Relaxed structures from a DFT study of an adlayer of atomic C on Si-terminated IrSi(011) (axes b < a < c)

They can include metastable forms and reference structures, such as a clean host or a free molecule. Learned potentials proposed many of the starting structures, and made any amorphous part.

A slab (C12Ir48Si48), relaxed in rev-vdW-DF2 with the first 48 atoms held:
108
Lattice="13.176 0 0 -5.5698 11.9409 0 0 0 22.5" pbc="T T F"
Si 6.923 2.416 6
Si -0.296 2.818 6
Si 2.237 5.401 6
Si 8.194 5.803 6
Si -2.449 8.386 6
Si 3.507 8.788 6
Si 6.04 11.371 6
Si -1.179 11.774 6
Ir 0.398 0.6 6.788
Ir 4.62 2.107 6.788
Ir 8.888 3.585 6.788
Ir -0.066 5.092 6.788
Ir 4.201 6.571 6.788
Ir 8.423 8.078 6.788
Ir -0.485 9.556 6.788
Ir 3.737 11.063 6.788
Ir 6.696 0.194 7.05
Ir 10.963 1.672 7.05
Ir 2.009 3.179 7.05
Ir 6.277 4.657 7.05
Ir -2.677 6.164 7.05
Ir 1.59 7.643 7.05
Ir 5.812 9.15 7.05
Ir -3.096 10.628 7.05
Si 2.703 0.961 7.837
Si 8.66 1.364 7.837
Si 11.193 3.947 7.837
Si 3.973 4.349 7.837
Si 6.506 6.932 7.837
Si -0.713 7.334 7.837
Si 1.82 9.917 7.837
Si 7.777 10.319 7.837
Si 12.434 0.724 8.916
Si 5.215 1.126 8.916
Si 7.747 3.709 8.916
Si 0.528 4.111 8.916
Si 3.061 6.694 8.916
Si 9.018 7.096 8.916
Si -1.625 9.68 8.916
Si 4.331 10.082 8.916
Ir 10.131 0.415 9.704
Ir 1.222 1.894 9.704
Ir 5.444 3.401 9.704
Ir 9.712 4.879 9.704
Ir 0.758 6.386 9.704
Ir 5.025 7.864 9.704
Ir -3.929 9.371 9.704
Ir 0.339 10.849 9.704
Ir 7.516 1.478 9.893
Ir 11.78 2.958 9.893
Ir -1.857 7.448 9.893
Ir 2.407 8.929 9.892
Ir 3.316 0.009 9.965
Ir 2.851 4.502 9.964
Ir 7.119 5.979 9.965
Ir 6.654 10.472 9.965
Si 3.487 2.299 10.748
Si 4.852 5.625 10.748
Si 7.29 8.269 10.748
Si -4.519 11.595 10.748
Si 9.451 2.653 10.759
Si -1.149 5.209 10.759
Si 0.078 8.624 10.759
Si 2.654 11.179 10.759
Si 0.036 2.033 11.785
Si 6.072 2.385 11.785
Si 3.84 8.006 11.785
Si -3.302 8.355 11.785
Si 8.722 5.009 11.876
Si 1.295 5.547 11.876
Si -0.651 10.98 11.876
Si 5.097 11.515 11.876
Ir 6.883 0.248 12.449
Ir 10.933 1.865 12.449
Ir -2.49 6.219 12.449
Ir 1.561 7.838 12.449
Ir 2.187 3.387 12.648
Ir 6.387 4.903 12.65
Ir -2.985 10.872 12.65
Ir 4.127 1.161 12.748
Ir 7.93 7.131 12.748
Ir 5.986 9.354 12.651
Ir 7.355 11.694 12.748
Ir 3.552 5.729 12.75
Ir 8.38 2.899 13.07
Ir -0.473 4.343 13.069
Ir -0.992 8.87 13.07
Ir 3.329 10.313 13.071
C 2.458 0.601 13.622
C 3.752 3.979 13.622
C 6.26 6.574 13.621
C 7.556 9.946 13.621
C 0.623 2.833 13.716
C 6.551 3.255 13.722
C 4.425 8.808 13.726
C -2.822 9.224 13.722
Si 8.696 0.47 14.104
Si 10.367 3.602 14.104
Si -0.675 6.439 14.104
Si 0.993 9.573 14.105
Si 0.795 1.094 14.357
C 9.862 1.84 14.352
Si 4.899 2.678 14.355
C -2.06 5.237 14.352
Si 4.599 7.066 14.362
C 0.489 7.811 14.352
Si 8.703 8.646 14.358
C 1.742 11.209 14.353

A slab (C12Ir48Si48), relaxed in rev-vdW-DF2 with the first 48 atoms held:
108
Lattice="13.176 0 0 -5.5698 11.9409 0 0 0 22.5" pbc="T T F"
Si 6.923 2.416 6
Si -0.296 2.818 6
Si 2.237 5.401 6
Si 8.194 5.803 6
Si -2.449 8.386 6
Si 3.507 8.788 6
Si 6.04 11.371 6
Si -1.179 11.774 6
Ir 0.398 0.6 6.788
Ir 4.62 2.107 6.788
Ir 8.888 3.585 6.788
Ir -0.066 5.092 6.788
Ir 4.201 6.571 6.788
Ir 8.423 8.078 6.788
Ir -0.485 9.556 6.788
Ir 3.737 11.063 6.788
Ir 6.696 0.194 7.05
Ir 10.963 1.672 7.05
Ir 2.009 3.179 7.05
Ir 6.277 4.657 7.05
Ir -2.677 6.164 7.05
Ir 1.59 7.643 7.05
Ir 5.812 9.15 7.05
Ir -3.096 10.628 7.05
Si 2.703 0.961 7.837
Si 8.66 1.364 7.837
Si 11.193 3.947 7.837
Si 3.973 4.349 7.837
Si 6.506 6.932 7.837
Si -0.713 7.334 7.837
Si 1.82 9.917 7.837
Si 7.777 10.319 7.837
Si 12.434 0.724 8.916
Si 5.215 1.126 8.916
Si 7.747 3.709 8.916
Si 0.528 4.111 8.916
Si 3.061 6.694 8.916
Si 9.018 7.096 8.916
Si -1.625 9.68 8.916
Si 4.331 10.082 8.916
Ir 10.131 0.415 9.704
Ir 1.222 1.894 9.704
Ir 5.444 3.401 9.704
Ir 9.712 4.879 9.704
Ir 0.758 6.386 9.704
Ir 5.025 7.864 9.704
Ir -3.929 9.371 9.704
Ir 0.339 10.849 9.704
Ir 3.309 0.011 9.925
Ir 7.515 1.489 9.902
Ir 11.769 2.968 9.898
Ir -1.85 7.457 9.895
Ir 2.41 8.938 9.912
Ir 2.822 4.466 9.985
Ir 7.139 5.974 10.024
Ir 6.655 10.482 9.995
Si 4.878 5.596 10.666
Si 7.297 8.286 10.719
Si 3.552 2.263 10.814
Si 9.449 2.658 10.763
Si -1.156 5.215 10.773
Si 0.061 8.657 10.765
Si 2.633 11.198 10.795
Si -4.512 11.6 10.79
Si 0.005 2.042 11.713
Si 6.168 2.571 11.791
Si 3.774 7.912 11.771
Si -3.246 8.421 11.787
Si 8.716 4.998 11.9
Si 1.259 5.44 11.869
Si -0.593 11.156 11.89
Si 5.103 11.494 11.877
Ir 10.925 1.874 12.444
Ir -2.493 6.237 12.447
Ir 1.504 7.775 12.426
Ir 6.929 0.397 12.514
Ir 1.928 3.17 12.644
Ir 3.52 5.592 12.558
Ir 8.022 7.154 12.697
Ir 5.94 9.236 12.728
Ir -2.884 11.166 12.663
Ir 7.332 11.694 12.805
Ir 6.349 4.924 12.889
Ir 4.288 1.439 12.96
Ir -0.993 8.971 13.035
Ir 3.306 10.34 13.079
Ir 8.38 2.965 13.192
Ir -0.49 4.383 13.181
C 6.287 7.023 13.452
C -2.874 9.421 13.557
C 2.544 0.92 13.664
C 4.216 8.691 13.688
C 7.466 9.956 13.681
C 0.672 3.118 14.123
Si 10.441 3.626 14.133
Si -0.735 6.534 14.107
Si 1.004 9.637 14.068
Si 8.74 0.485 14.15
Si 0.832 1.246 14.226
Si 4.965 3.268 14.229
C 6.838 3.497 14.21
Si 4.644 6.911 14.22
C 4.535 5.054 14.26
C 0.457 7.888 14.315
Si 8.749 8.726 14.317
C 9.9 1.864 14.365
C -2.11 5.319 14.395
C 1.742 11.27 14.387

A slab (C16Ir48Si48), relaxed in rev-vdW-DF2 with the first 48 atoms held:
112
Lattice="13.176 0 0 -5.5698 11.9409 0 0 0 22.5" pbc="T T F"
Si 6.923 2.416 6
Si -0.296 2.818 6
Si 2.237 5.401 6
Si 8.194 5.803 6
Si -2.449 8.386 6
Si 3.507 8.788 6
Si 6.04 11.371 6
Si -1.179 11.774 6
Ir 0.398 0.6 6.788
Ir 4.62 2.107 6.788
Ir 8.888 3.585 6.788
Ir -0.066 5.092 6.788
Ir 4.201 6.571 6.788
Ir 8.423 8.078 6.788
Ir -0.485 9.556 6.788
Ir 3.737 11.063 6.788
Ir 6.696 0.194 7.05
Ir 10.963 1.672 7.05
Ir 2.009 3.179 7.05
Ir 6.277 4.657 7.05
Ir -2.677 6.164 7.05
Ir 1.59 7.643 7.05
Ir 5.812 9.15 7.05
Ir -3.096 10.628 7.05
Si 2.703 0.961 7.837
Si 8.66 1.364 7.837
Si 11.193 3.947 7.837
Si 3.973 4.349 7.837
Si 6.506 6.932 7.837
Si -0.713 7.334 7.837
Si 1.82 9.917 7.837
Si 7.777 10.319 7.837
Si 12.434 0.724 8.916
Si 5.215 1.126 8.916
Si 7.747 3.709 8.916
Si 0.528 4.111 8.916
Si 3.061 6.694 8.916
Si 9.018 7.096 8.916
Si -1.625 9.68 8.916
Si 4.331 10.082 8.916
Ir 10.131 0.415 9.704
Ir 1.222 1.894 9.704
Ir 5.444 3.401 9.704
Ir 9.712 4.879 9.704
Ir 0.758 6.386 9.704
Ir 5.025 7.864 9.704
Ir -3.929 9.371 9.704
Ir 0.339 10.849 9.704
Ir 7.527 1.457 9.935
Ir 11.739 2.962 9.939
Ir -1.845 7.474 9.925
Ir 2.409 8.899 9.873
Ir -2.261 11.933 9.922
Ir 2.851 4.494 9.96
Ir 7.105 5.97 9.958
Ir 6.661 10.439 9.96
Si 2.597 11.142 10.696
Si 3.632 2.228 10.815
Si 9.424 2.694 10.827
Si -1.158 5.231 10.817
Si 4.772 5.657 10.823
Si 7.343 8.216 10.822
Si 0.157 8.631 10.838
Si -4.513 11.621 10.839
Si -0.008 2.195 11.728
Si 5.555 11.625 11.74
Si 6.4 2.535 11.751
Si 8.582 5.064 11.755
Si -3.263 8.549 11.807
Si 1.35 5.441 11.858
Si 4.075 8.111 11.911
Si -0.665 11.252 11.864
Ir 2.23 3.159 12.488
Ir 8.08 0.518 12.635
Ir 10.744 1.954 12.65
Ir 6.258 4.946 12.599
Ir -2.093 6.53 12.595
Ir 1.971 8.97 12.637
Ir 6.949 9.692 12.719
Ir -2.962 11.909 12.706
Ir 3.638 5.98 12.952
Ir 8.257 7.208 12.994
Ir -0.93 9.097 12.955
Ir 4.705 1.625 13.09
Ir -0.417 4.204 13.122
C 1.831 6.863 13.119
C -2.823 9.861 13.105
C 6.076 0.154 13.186
Ir 8.259 3.222 13.22
Ir -0.19 0.441 13.302
C 5.226 8.723 13.297
Ir 4.394 10.514 13.45
C 9.445 5.606 13.451
C 0.527 2.546 13.812
C 6.252 3.143 13.774
C 11.159 0.194 14.082
Si 0.269 7.202 14.086
C 3.431 2.861 14.206
Si 6.188 7.466 14.238
Si 1.319 10.776 14.241
C 5.206 5.848 14.252
C -1.076 5.881 14.32
C 0.621 9.053 14.313
Si -4.254 9.992 14.286
C 9.851 2.812 14.447
Si 10.693 4.56 14.366
C 7.683 8.618 14.459
C 2.947 11.614 14.529
C -4.124 11.848 14.494
Si 1.98 1.702 14.606
Si 4.874 4.045 14.616
Si 9.743 1.027 14.901

A slab (C16Ir48Si48), relaxed in rev-vdW-DF2 with the first 48 atoms held:
112
Lattice="13.176 0 0 -5.5698 11.9409 0 0 0 22.5" pbc="T T F"
Si 6.923 2.416 6
Si -0.296 2.818 6
Si 2.237 5.401 6
Si 8.194 5.803 6
Si -2.449 8.386 6
Si 3.507 8.788 6
Si 6.04 11.371 6
Si -1.179 11.774 6
Ir 0.398 0.6 6.788
Ir 4.62 2.107 6.788
Ir 8.888 3.585 6.788
Ir -0.066 5.092 6.788
Ir 4.201 6.571 6.788
Ir 8.423 8.078 6.788
Ir -0.485 9.556 6.788
Ir 3.737 11.063 6.788
Ir 6.696 0.194 7.05
Ir 10.963 1.672 7.05
Ir 2.009 3.179 7.05
Ir 6.277 4.657 7.05
Ir -2.677 6.164 7.05
Ir 1.59 7.643 7.05
Ir 5.812 9.15 7.05
Ir -3.096 10.628 7.05
Si 2.703 0.961 7.837
Si 8.66 1.364 7.837
Si 11.193 3.947 7.837
Si 3.973 4.349 7.837
Si 6.506 6.932 7.837
Si -0.713 7.334 7.837
Si 1.82 9.917 7.837
Si 7.777 10.319 7.837
Si 12.434 0.724 8.916
Si 5.215 1.126 8.916
Si 7.747 3.709 8.916
Si 0.528 4.111 8.916
Si 3.061 6.694 8.916
Si 9.018 7.096 8.916
Si -1.625 9.68 8.916
Si 4.331 10.082 8.916
Ir 10.131 0.415 9.704
Ir 1.222 1.894 9.704
Ir 5.444 3.401 9.704
Ir 9.712 4.879 9.704
Ir 0.758 6.386 9.704
Ir 5.025 7.864 9.704
Ir -3.929 9.371 9.704
Ir 0.339 10.849 9.704
Ir 2.781 4.429 9.829
Ir 3.303 0.002 9.926
Ir 7.526 1.498 9.916
Ir 7.049 5.922 9.924
Ir -1.845 7.468 9.931
Ir 2.387 8.946 9.948
Ir 6.636 10.375 9.916
Ir -1.362 2.998 10.008
Si -1.183 5.275 10.739
Si 4.721 5.554 10.689
Si 3.51 2.297 10.81
Si 9.441 2.714 10.815
Si 7.386 8.165 10.799
Si 0.083 8.631 10.808
Si 2.642 11.263 10.84
Si -4.631 11.633 10.806
Si 8.488 5.354 11.738
Si -3.284 8.392 11.742
Si 3.886 8.475 11.73
Si -0.662 11.085 11.817
Si 5.454 11.346 11.758
Si 0.17 2.033 11.904
Si 6.249 2.653 11.863
Si 1.333 5.626 11.924
Ir 10.867 1.843 12.544
Ir -3.032 11.148 12.534
Ir 3.101 4.189 12.571
Ir 5.94 6.023 12.62
Ir -2.433 6.282 12.6
Ir 6.11 8.977 12.629
Ir 7.783 0.842 12.701
Ir 1.558 8.936 12.706
Ir -0.512 4.348 12.794
Ir 4.328 1.569 13.003
C 1.19 3.246 13.013
Ir -1.263 9.036 13.018
C 5.845 0.162 13.114
Ir 8.464 3.425 13.073
Ir 7.332 11.862 13.133
C 6.565 4.073 13.165
Ir 8.327 7.294 13.182
C 1.431 6.952 13.289
Ir 3.841 10.49 13.287
Ir 3.391 6.982 13.467
C -3.22 9.373 13.546
C 2.626 0.651 13.675
C 9.151 5.476 13.763
C 11.011 0.078 13.882
C 4.341 8.745 14.108
C 10.093 2.817 14.225
C -1.135 5.684 14.211
Si -0.114 7.282 14.237
Si 8.253 9.905 14.153
Si 2.105 2.333 14.322
C 3.798 3.093 14.271
Si 5.112 4.325 14.284
Si 1.001 10.839 14.3
C 7.233 8.402 14.466
C 0.308 9.123 14.471
C 2.647 11.721 14.486
Si 10.547 4.632 14.632
C 4.984 6.114 14.551
Si 9.63 1.012 14.681
Si 5.622 7.769 14.972

A slab (C16Ir48Si48), relaxed in rev-vdW-DF2 with the first 48 atoms held:
112
Lattice="13.176 0 0 -5.5698 11.9409 0 0 0 22.5" pbc="T T F"
Si 6.923 2.416 6
Si -0.296 2.818 6
Si 2.237 5.401 6
Si 8.194 5.803 6
Si -2.449 8.386 6
Si 3.507 8.788 6
Si 6.04 11.371 6
Si -1.179 11.774 6
Ir 0.398 0.6 6.788
Ir 4.62 2.107 6.788
Ir 8.888 3.585 6.788
Ir -0.066 5.092 6.788
Ir 4.201 6.571 6.788
Ir 8.423 8.078 6.788
Ir -0.485 9.556 6.788
Ir 3.737 11.063 6.788
Ir 6.696 0.194 7.05
Ir 10.963 1.672 7.05
Ir 2.009 3.179 7.05
Ir 6.277 4.657 7.05
Ir -2.677 6.164 7.05
Ir 1.59 7.643 7.05
Ir 5.812 9.15 7.05
Ir -3.096 10.628 7.05
Si 2.703 0.961 7.837
Si 8.66 1.364 7.837
Si 11.193 3.947 7.837
Si 3.973 4.349 7.837
Si 6.506 6.932 7.837
Si -0.713 7.334 7.837
Si 1.82 9.917 7.837
Si 7.777 10.319 7.837
Si 12.434 0.724 8.916
Si 5.215 1.126 8.916
Si 7.747 3.709 8.916
Si 0.528 4.111 8.916
Si 3.061 6.694 8.916
Si 9.018 7.096 8.916
Si -1.625 9.68 8.916
Si 4.331 10.082 8.916
Ir 10.131 0.415 9.704
Ir 1.222 1.894 9.704
Ir 5.444 3.401 9.704
Ir 9.712 4.879 9.704
Ir 0.758 6.386 9.704
Ir 5.025 7.864 9.704
Ir -3.929 9.371 9.704
Ir 0.339 10.849 9.704
Ir 7.528 1.458 9.936
Ir 11.74 2.962 9.939
Ir -1.845 7.474 9.925
Ir 2.409 8.898 9.873
Ir -2.261 11.934 9.922
Ir 2.851 4.495 9.961
Ir 7.105 5.97 9.958
Ir 6.662 10.439 9.96
Si 2.598 11.142 10.696
Si 3.632 2.228 10.817
Si 9.424 2.694 10.829
Si -1.159 5.231 10.817
Si 4.774 5.657 10.823
Si 7.343 8.216 10.823
Si 0.157 8.632 10.839
Si -4.513 11.621 10.841
Si -0.006 2.197 11.727
Si 5.557 11.627 11.741
Si 6.4 2.537 11.75
Si 8.583 5.064 11.755
Si -3.26 8.551 11.808
Si 1.35 5.443 11.858
Si 4.077 8.11 11.912
Si -0.663 11.255 11.864
Ir 2.233 3.163 12.49
Ir 8.085 0.517 12.635
Ir 6.262 4.948 12.601
Ir -2.084 6.535 12.597
Ir 1.974 8.972 12.637
Ir 10.747 1.957 12.651
Ir 6.952 9.694 12.717
Ir -2.959 11.912 12.706
Ir 3.64 5.978 12.951
Ir 8.263 7.21 12.997
Ir -0.927 9.101 12.957
Ir 4.708 1.627 13.092
Ir -0.414 4.206 13.123
C 1.833 6.865 13.118
C -2.82 9.864 13.105
C 6.08 0.156 13.187
Ir 8.261 3.221 13.22
Ir -0.187 0.443 13.3
C 5.228 8.723 13.296
C 9.452 5.609 13.448
Ir 4.399 10.515 13.451
C 0.53 2.548 13.812
C 6.256 3.144 13.776
C 11.163 0.196 14.083
Si 0.272 7.202 14.087
C 3.434 2.863 14.207
Si 6.191 7.468 14.237
Si 1.322 10.777 14.242
C 5.207 5.849 14.251
C -1.072 5.882 14.323
C 0.625 9.054 14.313
Si -4.252 9.995 14.286
C 9.852 2.814 14.447
Si 10.696 4.561 14.366
C 7.686 8.619 14.459
C 2.951 11.615 14.529
C -4.121 11.85 14.494
Si 1.983 1.704 14.608
Si 4.878 4.046 14.62
Si 9.747 1.028 14.902

A slab (C16Ir48Si48), relaxed in rev-vdW-DF2 with the first 48 atoms held:
112
Lattice="13.176 0 0 -5.5698 11.9409 0 0 0 22.5" pbc="T T F"
Si 6.923 2.416 6
Si -0.296 2.818 6
Si 2.237 5.401 6
Si 8.194 5.803 6
Si -2.449 8.386 6
Si 3.507 8.788 6
Si 6.04 11.371 6
Si -1.179 11.774 6
Ir 0.398 0.6 6.788
Ir 4.62 2.107 6.788
Ir 8.888 3.585 6.788
Ir -0.066 5.092 6.788
Ir 4.201 6.571 6.788
Ir 8.423 8.078 6.788
Ir -0.485 9.556 6.788
Ir 3.737 11.063 6.788
Ir 6.696 0.194 7.05
Ir 10.963 1.672 7.05
Ir 2.009 3.179 7.05
Ir 6.277 4.657 7.05
Ir -2.677 6.164 7.05
Ir 1.59 7.643 7.05
Ir 5.812 9.15 7.05
Ir -3.096 10.628 7.05
Si 2.703 0.961 7.837
Si 8.66 1.364 7.837
Si 11.193 3.947 7.837
Si 3.973 4.349 7.837
Si 6.506 6.932 7.837
Si -0.713 7.334 7.837
Si 1.82 9.917 7.837
Si 7.777 10.319 7.837
Si 12.434 0.724 8.916
Si 5.215 1.126 8.916
Si 7.747 3.709 8.916
Si 0.528 4.111 8.916
Si 3.061 6.694 8.916
Si 9.018 7.096 8.916
Si -1.625 9.68 8.916
Si 4.331 10.082 8.916
Ir 10.131 0.415 9.704
Ir 1.222 1.894 9.704
Ir 5.444 3.401 9.704
Ir 9.712 4.879 9.704
Ir 0.758 6.386 9.704
Ir 5.025 7.864 9.704
Ir -3.929 9.371 9.704
Ir 0.339 10.849 9.704
Ir 3.319 0.028 9.931
Ir 7.532 1.484 9.928
Ir 2.827 4.477 9.912
Ir 7.053 5.93 9.88
Ir -1.853 7.453 9.93
Ir 2.396 8.944 9.921
Ir 6.641 10.378 9.917
Ir -1.361 2.989 10.001
Si -1.171 5.262 10.74
Si 3.551 2.283 10.81
Si 9.451 2.712 10.819
Si 4.681 5.723 10.817
Si 7.373 8.139 10.8
Si 0.086 8.61 10.795
Si 2.632 11.228 10.767
Si -4.616 11.623 10.794
Si 8.493 5.267 11.717
Si -3.301 8.33 11.749
Si 6.394 2.535 11.829
Si 3.863 8.339 11.773
Si 5.445 11.344 11.759
Si 0.129 1.944 11.859
Si 1.399 5.537 11.865
Si -0.62 11.079 11.86
Ir 10.857 1.807 12.52
Ir 6.165 4.995 12.498
Ir -2.974 11.062 12.463
Ir 2.957 3.777 12.637
Ir -2.381 6.246 12.614
Ir 1.606 8.976 12.62
Ir 6.262 9.074 12.63
Ir 7.953 0.707 12.666
Ir -0.485 4.271 12.786
Ir -1.218 8.959 13.037
C 1.099 3.038 13.083
Ir 3.61 6.356 13.101
Ir 8.336 7.189 13.142
Ir 7.385 11.807 13.1
C 5.996 0.056 13.163
Ir 8.418 3.397 13.193
C 1.706 6.956 13.178
Ir 4.678 1.602 13.32
Ir 3.953 10.345 13.315
C 2.991 0.593 13.518
C -3.128 9.356 13.558
C 6.469 3.246 13.74
C 4.469 8.419 13.699
C 9.219 5.431 13.814
C 5.52 11.918 13.874
Si 0.106 7.194 14.121
Si 8.314 9.836 14.076
C -1.02 5.651 14.183
C 5.268 5.804 14.242
Si 2.085 2.057 14.329
C 10.072 2.761 14.292
Si 1.17 10.735 14.307
C 0.395 9.034 14.405
C 3.649 3.063 14.462
C 7.28 8.365 14.457
C 2.79 11.643 14.491
Si 10.644 4.582 14.637
Si 9.743 0.949 14.675
Si 5.137 4.052 14.716
Si 5.72 7.523 14.666

A slab (C17Ir48Si48), relaxed in rev-vdW-DF2 with the first 48 atoms held:
113
Lattice="13.176 0 0 -5.5698 11.9409 0 0 0 22.5" pbc="T T F"
Si 6.923 2.416 6
Si -0.296 2.818 6
Si 2.237 5.401 6
Si 8.194 5.803 6
Si -2.449 8.386 6
Si 3.507 8.788 6
Si 6.04 11.371 6
Si -1.179 11.774 6
Ir 0.398 0.6 6.788
Ir 4.62 2.107 6.788
Ir 8.888 3.585 6.788
Ir -0.066 5.092 6.788
Ir 4.201 6.571 6.788
Ir 8.423 8.078 6.788
Ir -0.485 9.556 6.788
Ir 3.737 11.063 6.788
Ir 6.696 0.194 7.05
Ir 10.963 1.672 7.05
Ir 2.009 3.179 7.05
Ir 6.277 4.657 7.05
Ir -2.677 6.164 7.05
Ir 1.59 7.643 7.05
Ir 5.812 9.15 7.05
Ir -3.096 10.628 7.05
Si 2.703 0.961 7.837
Si 8.66 1.364 7.837
Si 11.193 3.947 7.837
Si 3.973 4.349 7.837
Si 6.506 6.932 7.837
Si -0.713 7.334 7.837
Si 1.82 9.917 7.837
Si 7.777 10.319 7.837
Si 12.434 0.724 8.916
Si 5.215 1.126 8.916
Si 7.747 3.709 8.916
Si 0.528 4.111 8.916
Si 3.061 6.694 8.916
Si 9.018 7.096 8.916
Si -1.625 9.68 8.916
Si 4.331 10.082 8.916
Ir 10.131 0.415 9.704
Ir 1.222 1.894 9.704
Ir 5.444 3.401 9.704
Ir 9.712 4.879 9.704
Ir 0.758 6.386 9.704
Ir 5.025 7.864 9.704
Ir -3.929 9.371 9.704
Ir 0.339 10.849 9.704
Ir 3.322 0.012 9.941
Ir 7.522 1.51 9.928
Ir 2.783 4.442 9.898
Ir 7.1 5.97 9.938
Ir -1.838 7.466 9.945
Ir 2.408 8.947 9.939
Ir 6.648 10.391 9.938
Ir -1.373 2.984 9.977
Si 4.8 5.617 10.6
Si 9.422 2.743 10.826
Si -1.15 5.218 10.806
Si 7.38 8.203 10.827
Si 0.123 8.613 10.816
Si 2.597 11.268 10.815
Si -4.572 11.598 10.817
Si 3.508 2.302 10.859
Si -3.235 8.447 11.747
Si 3.979 8.543 11.733
Si 5.372 11.381 11.731
Si 8.543 5.378 11.798
Si -0.678 11.053 11.818
Si 0.094 1.933 11.861
Si 6.213 2.651 11.872
Si 1.323 5.547 11.888
C 4.187 5.477 12.392
Ir 10.851 1.819 12.503
Ir -2.324 6.285 12.609
Ir -3.004 11.156 12.572
Ir 7.79 0.81 12.704
Ir 3.003 3.922 12.717
Ir 6.205 6.113 12.667
Ir 1.68 8.918 12.696
Ir 6.232 9.086 12.7
Ir -0.392 4.267 12.936
Ir 4.387 1.442 12.973
Ir -1.134 8.96 12.978
C 5.878 0.071 13.138
C 1.103 2.893 13.144
Ir 8.471 3.403 13.092
Ir 7.369 11.767 13.145
C 6.562 4.076 13.156
C 1.56 6.9 13.185
Ir 8.489 7.375 13.305
Ir 3.917 10.465 13.354
Ir 3.553 7.026 13.52
C -3.105 9.288 13.543
C 9.246 5.477 13.745
C 11.067 0.027 13.882
Si 2.165 1.762 14.156
C 10.114 2.797 14.221
Si 4.997 4.229 14.184
C -1.048 5.686 14.246
Si 0.044 7.238 14.205
C 4.572 8.765 14.153
Si 1.091 10.786 14.304
C -3.954 11.897 14.298
C 3.749 2.8 14.388
Si -4.53 10.106 14.434
C 7.429 8.633 14.508
C 0.408 9.071 14.46
C 2.704 11.719 14.509
Si 10.64 4.603 14.586
C 5.154 6.072 14.596
Si 9.691 1 14.661
Si 5.879 7.737 14.95

A slab (C17Ir48Si48), relaxed in rev-vdW-DF2 with the first 48 atoms held:
113
Lattice="13.176 0 0 -5.5698 11.9409 0 0 0 22.5" pbc="T T F"
Si 6.923 2.416 6
Si -0.296 2.818 6
Si 2.237 5.401 6
Si 8.194 5.803 6
Si -2.449 8.386 6
Si 3.507 8.788 6
Si 6.04 11.371 6
Si -1.179 11.774 6
Ir 0.398 0.6 6.788
Ir 4.62 2.107 6.788
Ir 8.888 3.585 6.788
Ir -0.066 5.092 6.788
Ir 4.201 6.571 6.788
Ir 8.423 8.078 6.788
Ir -0.485 9.556 6.788
Ir 3.737 11.063 6.788
Ir 6.696 0.194 7.05
Ir 10.963 1.672 7.05
Ir 2.009 3.179 7.05
Ir 6.277 4.657 7.05
Ir -2.677 6.164 7.05
Ir 1.59 7.643 7.05
Ir 5.812 9.15 7.05
Ir -3.096 10.628 7.05
Si 2.703 0.961 7.837
Si 8.66 1.364 7.837
Si 11.193 3.947 7.837
Si 3.973 4.349 7.837
Si 6.506 6.932 7.837
Si -0.713 7.334 7.837
Si 1.82 9.917 7.837
Si 7.777 10.319 7.837
Si 12.434 0.724 8.916
Si 5.215 1.126 8.916
Si 7.747 3.709 8.916
Si 0.528 4.111 8.916
Si 3.061 6.694 8.916
Si 9.018 7.096 8.916
Si -1.625 9.68 8.916
Si 4.331 10.082 8.916
Ir 10.131 0.415 9.704
Ir 1.222 1.894 9.704
Ir 5.444 3.401 9.704
Ir 9.712 4.879 9.704
Ir 0.758 6.386 9.704
Ir 5.025 7.864 9.704
Ir -3.929 9.371 9.704
Ir 0.339 10.849 9.704
Ir 3.268 0 9.943
Ir 2.797 4.456 9.902
Ir 7.113 5.96 9.928
Ir 2.406 8.944 9.919
Ir 6.646 10.382 9.915
Ir 7.534 1.522 9.965
Ir -1.372 2.99 9.996
Ir -1.818 7.477 9.966
Si 4.816 5.625 10.688
Si 9.47 2.694 10.82
Si -1.174 5.249 10.846
Si 0.148 8.649 10.849
Si 2.694 11.218 10.752
Si -4.644 11.623 10.833
Si 3.497 2.278 10.852
Si 7.443 8.174 10.851
Si 3.994 8.602 11.716
Si -0.826 11.21 11.726
Si 5.455 11.414 11.73
Si 0.101 2.008 11.82
Si 1.403 5.566 11.836
Si -2.994 8.672 11.767
Si 6.073 2.5 11.872
Si 8.58 5.203 11.908
Ir 7.021 0.164 12.526
C 4.148 5.454 12.461
Ir 10.919 1.856 12.598
Ir -3.201 11.062 12.623
Ir 2.974 3.784 12.67
Ir 6.394 6.065 12.669
Ir -1.686 6.731 12.716
Ir 1.672 8.985 12.718
Ir 6.251 9.162 12.65
Ir 8.373 3.072 12.931
Ir -0.311 4.275 12.989
Ir 4.34 1.29 13.14
C 6.559 3.945 13.101
C 1.696 6.911 13.111
Ir 12.913 0.072 13.158
C 1.129 2.868 13.19
Ir 8.644 7.537 13.206
Ir -1.087 9.443 13.261
Ir 3.914 10.554 13.321
C 9.742 5.893 13.367
Ir 3.663 7.13 13.488
C -3.051 9.228 13.806
C -0.35 11.547 13.789
C 10.988 0.155 13.913
Si 5.003 4.269 14.109
Si 2.183 1.725 14.241
C 9.936 2.876 14.192
Si 10.729 4.602 14.242
C 4.644 8.889 14.164
Si 0.238 7.119 14.251
C 7.481 8.759 14.345
C 2.59 11.797 14.336
C 3.708 2.863 14.437
C -0.884 5.636 14.438
C -4.131 11.894 14.38
C 5.298 6.129 14.525
C 0.519 8.937 14.533
Si 1.074 10.714 14.641
Si -4.39 10.103 14.707
Si 9.615 1.081 14.753
Si 5.957 7.832 14.926
